Relaxed structures: amorphous Si52Y33Al9La6 oxide

A learned potential made each cell by melting and quenching, and DFT then relaxed it at 0 K.

A cell of the glass, with its volume free (Al4La2O65Si19Y12), relaxed in r2SCAN+rVV10:
102
Lattice="11.3104 0 0 0 11.3104 0 0 0 11.3104" pbc="T T T"
O 5.752 4.697 0.136
Y 5.234 6.838 0.125
O 4.312 9.105 0.178
Si 2.657 1.827 0.332
O 3.227 5.862 0.341
O 9.073 8.031 0.259
O 10.449 3.031 0.693
O 9.621 5.449 0.926
O 3.051 0.423 1.052
O 2.973 3.246 1.051
O 7.181 6.679 1.242
O 6.717 9.248 1.211
Si 7.865 8.119 1.423
Y 10.988 0.874 1.548
O 0.495 9.973 1.543
Si 10.658 4.334 1.619
Y 7.284 4.445 1.572
O 0.853 4.927 1.63
Si 5.081 9.23 1.621
Al 2.624 4.882 1.683
O 7.414 2.344 1.768
O 4.853 7.724 2.221
O 4.626 10.42 2.593
Al 2.998 11.202 2.735
O 8.696 8.343 2.775
O 0.5 7.594 2.909
Si 0.645 9.161 2.946
O 9.539 1.315 3.031
O 1.321 0.751 3.099
Si 7.926 1.594 3.079
O 10.168 4.174 3.125
O 3.099 5.409 3.255
O 2.23 9.558 3.467
O 7.066 0.377 3.639
O 6.286 4.742 3.584
O 10.947 9.956 3.93
O 3.476 1.051 4.082
Y 4.883 6.662 4.127
La 0.826 5.592 4.152
O 7.981 2.771 4.319
O 1.207 3.053 4.25
Si 8.332 7.997 4.324
Si 1.939 1.615 4.372
O 6.847 7.541 4.576
Y 10.285 2.547 4.83
Si 6.883 3.888 4.837
O 9.409 6.833 4.795
O 4.455 8.891 4.831
Si 2.859 8.948 4.939
La 5.468 11.082 4.992
O 2.416 7.368 5.132
O 8.626 9.42 5.132
Si 10.098 10.278 5.246
O 9.868 0.493 5.623
O 5.781 3.117 5.701
O 10.376 4.599 5.758
O 7.756 4.891 5.768
O 1.491 1.152 5.892
Si 9.177 5.646 5.917
O 2.348 9.868 6.107
O 10.624 9.434 6.536
O 1.815 5.106 6.627
O 4.455 6.301 6.66
Al 2.702 6.622 6.714
O 3.837 1.634 6.975
O 6.748 10.737 7.006
Si 2.288 1.38 7.32
Al 5.21 2.667 7.273
O 9.098 6.501 7.317
Y 8.53 9.509 7.537
Y 1.065 9.592 7.806
O 1.544 2.712 7.969
Si 1.303 4.364 7.98
Si 5.118 5.717 8.033
O 1.982 7.554 7.957
O 6.318 1.759 8.247
O 4.753 4.119 8.166
O 6.72 5.742 8.158
O 2.046 0.18 8.379
Si 6.426 0.169 8.447
O 11.103 4.484 8.492
Si 8.043 6.561 8.556
O 7.696 8.085 8.844
O 9.808 1.481 9.12
O 10.199 10.107 9.057
O 5.186 10.778 9.148
O 2.173 4.82 9.301
O 4.453 6.422 9.344
O 7.84 11.058 9.26
Si 9.372 0.086 9.73
Y 11.128 2.857 9.877
O 8.725 5.909 9.895
Y 2.068 6.949 10.036
O 1.638 9.214 10.048
Y 3.406 10.747 10.199
O 3.582 1.835 10.308
Y 4.054 4.009 10.321
O 11.154 7.007 10.598
Si 9.67 6.548 11.04
Y 10.997 9.259 11.004
O 1.115 1.59 11.205
O 9.755 11.188 11.299

A cell of the glass, with its volume free (Al3La3O65Si19Y12), relaxed in r2SCAN+rVV10:
102
Lattice="11.0543 0 0 0 11.0543 0 0 0 11.0543" pbc="T T T"
O 7.862 3.799 0.04
O 5.828 8.68 0.129
O 10.067 9.22 0.069
O 5.382 5.388 0.42
Si 10.51 10.697 0.493
La 8.076 8.511 0.995
Y 2.576 0.832 1.082
O 2.642 5.295 1.101
O 10.472 6.611 1.057
O 3.921 10.199 1.191
O 0.766 2.066 1.252
O 3.803 7.481 1.255
Si 4.736 8.847 1.32
Si 4.15 5.894 1.371
O 7.301 10.95 1.438
O 10.855 4.36 1.923
O 6.348 2.167 1.975
Y 6.661 4.385 1.973
O 1.198 8.746 1.973
O 10.405 10.733 2.112
O 7.575 6.325 2.297
Si 0.029 2.826 2.408
Si 10.913 5.923 2.485
Si 6.711 0.745 2.693
O 5.584 8.674 2.715
O 4.655 5.229 2.761
Si 0.633 9.929 2.839
O 9.57 2.441 2.904
O 1.775 0.055 3.055
O 1.216 6.24 3.23
O 8.648 8.435 3.365
O 5.488 0.068 3.519
Si 8.338 6.86 3.631
O 9.747 6.016 3.665
O 0.932 2.619 3.787
O 7.822 0.892 3.926
Si 5.411 9.575 4.078
O 0.068 9.675 4.321
Si 9 1.986 4.364
Al 4.408 4.86 4.474
O 2.795 4.182 4.746
O 3.891 9.355 4.658
O 5.831 3.96 4.805
Y 8.891 9.962 4.972
Y 1.093 0.485 5.094
Si 1.419 3.426 5.119
O 7.681 6.522 5.062
O 6.549 9.159 5.127
O 9.972 0.998 5.186
O 8.477 3.27 5.197
O 4.173 6.425 5.225
Y 1.868 6.324 5.254
O 0.301 4.458 5.66
Al 6.905 3.473 6.092
Si 3.33 9.342 6.184
O 1.521 2.315 6.285
O 11.017 6.911 6.315
O 1.957 8.391 6.299
Y 9.315 5.484 6.377
Y 5.896 7.047 6.373
O 2.664 10.78 6.529
O 10.394 9.443 6.671
O 6.64 1.906 6.85
Si 0.416 8.251 7.035
O 8.063 10.641 7.119
O 4.505 8.827 7.15
O 7.351 4.753 7.252
O 2.206 5.342 7.34
O 8.648 7.677 7.575
O 4.923 5.248 7.701
Si 7.288 0.84 7.839
Y 0.699 3.779 7.976
Al 9.166 9.517 8.052
Si 3.472 4.889 8.177
O 3.274 3.219 8.41
O 9.942 4.775 8.42
O 6.222 7.328 8.642
O 0.574 8.36 8.626
La 1.698 10.781 8.731
O 8.46 1.697 8.766
O 10.228 10.723 8.793
O 0.177 1.956 9.037
Si 7.791 7.592 8.956
O 6.36 0.302 9.066
Y 5.095 9.437 9.245
Si 9.903 1.138 9.307
Y 6.437 4.948 9.385
O 8.027 9.112 9.467
Si 3.989 2.412 9.665
O 3.288 5.383 9.737
O 3.013 9.175 9.663
O 3.589 0.864 9.782
O 5.53 2.853 9.843
O 8.173 6.476 10.076
O 0.911 4.492 10.225
Y 9.778 4.958 10.634
Si 2.395 4.481 10.797
O 9.559 0.892 10.925
Y 7.201 1.606 10.888
O 3.13 3.012 10.99
La 1.38 8.008 10.968
O 1.013 10.789 11.032

A cell of the glass, with its volume free (Al3La2O65Si19Y13), relaxed in r2SCAN+rVV10:
102
Lattice="11.2935 0 0 0 11.2935 0 0 0 11.2935" pbc="T T T"
Si 4.627 2.483 0.305
O 4.322 9.282 0.264
O 2.028 5.333 0.491
O 4.236 6.741 0.604
Si 1.782 1.473 0.656
Si 5.224 8.042 0.672
O 1.86 11.15 0.784
O 7.837 4.725 1.01
O 3.224 2.088 1.157
Si 6.917 1.022 1.316
Y 0.274 4.374 1.38
O 5.842 2.385 1.454
Al 2.69 6.654 1.453
O 1.434 7.917 1.455
Y 4.026 10.953 1.542
O 0.655 2.173 1.56
O 8.83 10.38 1.627
O 6.122 11.05 1.827
Y 10.137 1.038 2.202
O 5.863 8.12 2.196
O 8.075 1.635 2.282
O 10.072 8.154 2.302
Y 7.656 3.716 2.834
Al 0.318 7.593 2.816
Si 9.436 9.532 2.837
O 10.083 3.444 2.881
O 0.489 5.809 3.071
O 2.889 6.521 3.207
O 3.683 9.323 3.188
O 2.373 3.935 3.475
Si 5.111 8.66 3.509
O 10.55 10.583 3.485
O 4.166 0.721 3.556
Si 1.895 5.394 3.909
Y 4.226 2.917 4.036
O 6.07 3.93 4.181
O 8.558 9.255 4.159
O 5.973 9.889 4.338
O 0.689 8.304 4.374
Si 9.943 3.759 4.506
O 9.179 5.262 4.51
Si 5.039 -0.001 4.718
O 4.852 7.587 4.683
O 8.704 2.792 4.89
Y 2.707 8.141 5.037
O 7.411 7.185 5.23
O 11.288 3.673 5.331
O 5.891 1.189 5.364
Al 7.301 8.963 5.369
O 1.891 5.828 5.461
Y 10.446 9.342 5.565
Si 8.555 6.142 5.765
O 3.927 10.66 5.771
O 4.296 3.917 6.067
Y 6.948 2.997 6.172
La 5.438 6.328 6.528
O 9.746 6.965 6.523
O 0.245 10.939 6.513
O 7.587 5.164 6.675
O 8.494 9.556 6.688
O 6.18 8.862 6.877
Y 0.997 4.447 7.033
O 3.314 1.671 7.051
O 3.2 7.556 7.16
Si 3.837 0.107 7.253
Si 4.017 3.113 7.467
O 0.83 8.733 7.664
Si 1.034 10.4 7.761
O 8.177 2.332 7.904
Si 7.387 9.3 7.871
O 2.61 10.592 7.935
O 5.178 11.287 8.047
O 5.485 2.913 8.095
O 10.241 4.318 8.125
Si 1.978 7.615 8.202
O 2.937 4.032 8.29
O 1.107 6.235 8.289
Si 9.412 3.025 8.673
O 7.719 7.884 8.709
O 10.559 1.851 8.825
La 10.115 6.771 8.927
O 5.451 6.345 9.035
O 7.553 10.435 8.99
Y 6.475 1.193 9.202
O 0.491 10.86 9.24
Si 6.805 6.903 9.69
O 2.337 7.902 9.748
Si 0.017 0.988 9.926
O 7.989 5.805 9.928
Y 3.474 5.449 10.062
O 8.795 3.33 10.178
O 10.414 8.675 10.331
O 1.349 1.824 10.404
O 4.808 1.173 10.707
Y 8.807 10.164 10.804
O 4.561 3.909 10.942
Si 8.696 4.742 10.993
O 6.547 7.804 11.019
Y 1.132 9.216 11.03
O 7.546 0.8 11.132
O 10.234 5.264 11.143
O 10.43 0.459 11.179

A cell of the glass, with its volume free (Al3La2O62Si19Y11), relaxed in r2SCAN+rVV10:
97
Lattice="10.9533 0 0 0 10.9533 0 0 0 10.9533" pbc="T T T"
O 9.377 4.582 0.172
O 10.467 9.006 0.152
La 7.518 6.028 0.293
Si 4.808 8.806 0.608
O 7.742 10.373 0.595
O 6.052 3.874 0.674
O 3.563 7.822 0.684
O 3.231 1.701 0.945
O 1.606 4.09 0.973
Y 2.358 6.196 1.143
O 6.106 7.971 1.173
O 0.163 6.661 1.283
O 4.613 10.247 1.295
Al 2.993 10.889 1.259
Si 10.302 8.08 1.462
Si 2.1 2.686 1.585
O 8.725 7.738 1.629
O 0.674 1.892 1.776
Si 7.842 0.064 2.07
Y 10.412 4.528 2.069
Y 5.293 2.549 2.234
O 9.504 0.304 2.275
O 7.036 1.409 2.266
Al 7.264 8.263 2.463
O 8.377 5.263 2.567
Si 10.495 1.419 2.845
O 10.942 8.751 2.789
O 2.28 10.666 2.821
O 2.944 3.023 2.963
O 2.904 5.636 3.128
O 7.45 9.828 3.177
O 9.708 2.754 3.308
O 5.983 4.428 3.464
Si 7.265 5.451 3.74
O 6.96 7.098 3.783
Si 2.601 4.32 3.997
O 0.397 0.972 4.203
O 5.15 1.721 4.244
O 0.962 4.17 4.179
Si 1.749 10.938 4.28
Si 10.917 8.531 4.374
O 0.458 7.031 4.788
O 1.07 9.622 5.031
O 5.24 10.071 5.03
O 9.529 8.935 5.06
O 2.926 0.59 5.25
Si 4.637 0.553 5.24
O 7.728 4.855 5.181
O 3.527 3.954 5.299
Y 10.339 3.217 5.372
Y 5.925 3.429 5.466
Y 7.152 9.152 5.503
O 10.122 5.237 6.283
Si 0.225 6.464 6.31
O 8.245 10.927 6.27
O 8.062 2.647 6.578
O 4.992 1.329 6.682
O 0.67 2.19 6.755
Y 10.365 10.035 6.854
O 7.836 7.362 6.97
O 1.512 5.813 7.06
La 2.915 2.536 7.171
O 5.904 4.884 7.208
O 10.81 7.758 7.207
Si 8.23 1.198 7.352
Y 8.229 5.019 7.364
O 5.981 9.507 7.603
O 9.756 0.999 7.987
O 4.69 7.202 8.085
O 3.473 4.837 8.162
Si 4.882 5.604 8.207
Si 8.326 7.802 8.44
Al 0.077 2.362 8.45
Si 1.9 5.168 8.51
O 3.016 0.557 8.593
O 9.104 9.207 8.612
O 0.912 9.833 8.565
O 7.349 0.929 8.671
O 9.735 3.576 8.66
O 1.376 3.672 8.743
Si 5.613 8.398 8.675
Y 5.26 0.434 8.784
O 9.153 6.587 9.157
Si 1.734 0.012 9.438
O 5.04 2.595 9.358
O 6.949 7.734 9.375
Y 0.261 7.866 9.387
O 7.462 3.947 9.499
O 0.66 1.216 9.683
O 5.399 5.313 9.737
O 1.709 6.222 9.708
O 4.971 9.226 9.928
Si 5.886 3.735 10.044
Si 8.961 3.42 10.08
Y 9.299 10.93 10.197
O 9.061 2.02 10.776
O 2.142 10.293 10.838

A cell of the glass, with its volume free (Al4La2O65Si19Y12), relaxed in r2SCAN+rVV10:
102
Lattice="11.0269 0 0 0 11.0269 0 0 0 11.0269" pbc="T T T"
O 1.464 0.829 0.061
O 8.832 0.843 0.078
O 3.905 3.821 0.162
O 6.294 2.515 0.417
O 3.919 10.172 0.413
Y 3.988 1.382 0.527
O 6.63 10.322 0.491
O 6.324 5.439 0.559
Si 2.905 4.955 0.704
Al 5.205 6.751 0.843
Si 8.016 10.879 1.093
Y 8.556 5.313 1.342
O 1.383 9.584 1.538
Si 1.3 0.195 1.584
O 3.776 5.994 1.59
O 8.953 9.707 1.605
O 1.897 4.264 1.752
O 10.761 5.948 1.836
Y 10.439 8.302 1.893
Si 6.745 2.304 1.984
O 5.652 7.887 2.097
O 10.973 0.852 2.223
O 2.655 0.673 2.319
O 7.572 0.948 2.251
O 10.54 3.438 2.312
O 7.467 3.63 2.544
Si 0.51 4.713 2.458
O 5.217 2.074 2.604
O 8.121 6.907 2.726
La 3.694 9.519 3.018
Si 10.734 2.1 3.242
Si 6.638 7.257 3.225
O 5.943 5.906 3.844
O 10.942 9.711 3.845
Y 3.761 5.509 3.911
O 0.968 5.015 4.027
O 3.055 7.524 4.007
Si 4.808 2.04 4.237
O 0.979 2.111 4.241
O 9.447 2.09 4.255
O 10.67 7.264 4.331
O 6.616 8.491 4.33
O 3.659 3.195 4.39
O 4.522 0.449 4.516
O 9.412 4.943 4.57
Y 7.385 4.246 4.74
Si 10.733 5.723 4.935
Si 10.523 8.727 5.018
O 6.113 2.475 5.089
O 2.667 9.84 5.121
Y 0.974 0.146 5.294
O 8.99 9.027 5.506
Si 7.537 8.363 5.632
Si 9.671 2.139 5.899
Y 2.005 3.47 5.998
O 3.173 5.612 5.998
O 7.682 6.817 6.04
Y 2.394 7.815 6.137
Al 3.877 10.798 6.06
O 9.974 0.583 6.264
O 0.371 9.011 6.34
O 0.211 5.776 6.434
O 2.546 1.025 6.533
O 8.428 2.987 6.521
O 10.938 2.96 6.512
O 6.15 4.844 6.627
O 4.327 9.033 6.774
O 6.975 9.242 6.882
O 4.747 0.651 7.315
Si 7.012 6.025 7.343
O 3.803 3.078 7.352
La 6.347 2.356 7.696
Si 5.613 8.761 7.73
Y 9.222 10.127 7.713
Y 4.136 5.151 7.91
O 5.82 7.095 7.883
Si 3.442 1.586 8.024
Y 10.006 4.405 7.962
O 1.806 4.579 8.297
O 8.206 5.55 8.251
O 2.365 7.178 8.476
O 8.133 0.843 8.568
O 1.889 1.757 8.724
O 9.464 8.373 8.799
O 5.717 4.19 9.095
Si 1.504 5.929 9.075
O 5.691 9.586 9.052
O 1.8 10.153 9.064
O 10.571 0.514 9.2
O 10.908 6.118 9.242
Si 1.172 0.54 9.478
O 4.269 1.585 9.48
O 9.472 2.989 9.571
Si 9.211 1.416 9.66
Si 10.067 7.431 9.932
Y 2.38 8.682 10.464
O 2.148 5.843 10.611
O 4.606 7.809 10.659
Al 5.372 9.459 10.73
Al 5.659 4.015 10.781
O 0.243 8.136 10.785
O 9.023 6.882 11.013

A cell of the glass, with its volume free (Al3La2O65Si19Y13), relaxed in r2SCAN+rVV10:
102
Lattice="11.0832 0 0 0 11.0832 0 0 0 11.0832" pbc="T T T"
O 8.236 4.616 0.272
O 8.703 7.498 0.276
O 6.023 8.044 0.357
O 3.116 8.62 0.358
O 2.994 3.664 0.471
O 0.513 4.954 0.567
O 1.882 0.02 0.714
O 9.583 0.405 0.732
O 5.365 4.912 0.687
Y 10.82 7 0.795
Al 7.903 0.105 1.011
Si 7.44 8.143 1.036
Si 0.366 3.416 1.153
O 5.002 2.412 1.396
O 7.433 1.667 1.692
O 7.662 9.609 1.695
O 9.944 3.287 1.813
Si 8.737 4.353 1.777
Si 3.034 8.253 1.963
Al 3.248 2.983 2.116
O 1.395 2.772 2.22
O 1.463 7.735 2.222
Si 5.964 1.64 2.427
O 9.485 5.733 2.365
O 4.21 7.277 2.421
O 7.383 7.335 2.605
O 3.289 9.635 2.737
O 5.744 0.127 2.812
O 7.45 4.205 2.752
Y 5.325 5.432 2.925
O 10.1 8.009 2.882
Y 1.8 0.29 2.995
Y 5.478 9.243 3.091
O 3.473 1.572 3.173
Si 8.87 6.966 3.236
O 3.637 4.192 3.461
Si 0.548 8.191 3.589
O 6.096 2.475 3.845
O 0.729 9.692 3.971
Si 7.251 3.548 4.415
O 8.8 3.188 4.623
O 0.809 7.021 4.672
O 8.765 6.755 4.809
O 6.514 4.92 4.877
O 11.028 1.309 5.111
Y 4.155 2.13 5.104
O 4.871 9.029 5.137
O 4.278 6.372 5.195
O 2.553 0.453 5.33
Y 2.487 5.079 5.415
Al 9.511 2.017 5.646
O 2.027 2.901 5.731
Si 1.356 1.418 5.941
O 5.521 0.551 6.01
Si 4.898 7.648 5.955
O 8.312 0.719 6.065
O 6.749 2.844 6.194
O 6.526 7.315 6.171
Si 8.126 7.496 6.188
O 8.988 8.829 6.261
Si 6.846 1.253 6.609
Y 10.845 7.069 6.608
O 4.189 4.035 6.924
O 1.178 5.602 7.04
Y 6.302 4.952 7.134
La 3.835 10.34 7.195
O 9.755 2.484 7.324
O 8.706 6.432 7.282
O 1.073 0.796 7.397
O 4.224 7.912 7.385
Y 9.856 10.634 7.537
O 0.133 8.912 7.871
O 3.782 1.569 8.026
O 6.786 1.079 8.249
Si 3.73 3.163 8.231
Si 9.263 3.298 8.61
O 7.753 3.967 8.579
O 2.231 3.408 8.776
O 8.275 10.052 8.825
O 6.319 6.31 8.901
O 5.557 9.821 8.851
O 10.213 4.505 9.045
O 2.029 7.492 9.021
Si 6.859 10.729 9.148
Si 0.647 8.222 9.234
Y 1.304 5.315 9.25
Y 1.773 1.294 9.406
O 2.641 10.295 9.424
O 10.83 0.349 9.467
O 4.733 3.625 9.496
Y 8.407 6.051 9.537
O 10.672 6.995 9.596
Y 4.719 7.642 9.595
O 9.028 2.202 9.866
O 3.448 5.81 10.088
Si 10.154 1.242 10.603
O 6.871 0.278 10.663
La 6.705 2.821 10.656
O 0.666 8.997 10.702
Si 4.11 4.566 10.829
Si 2.124 9.825 10.875
O 0.291 2.331 10.957
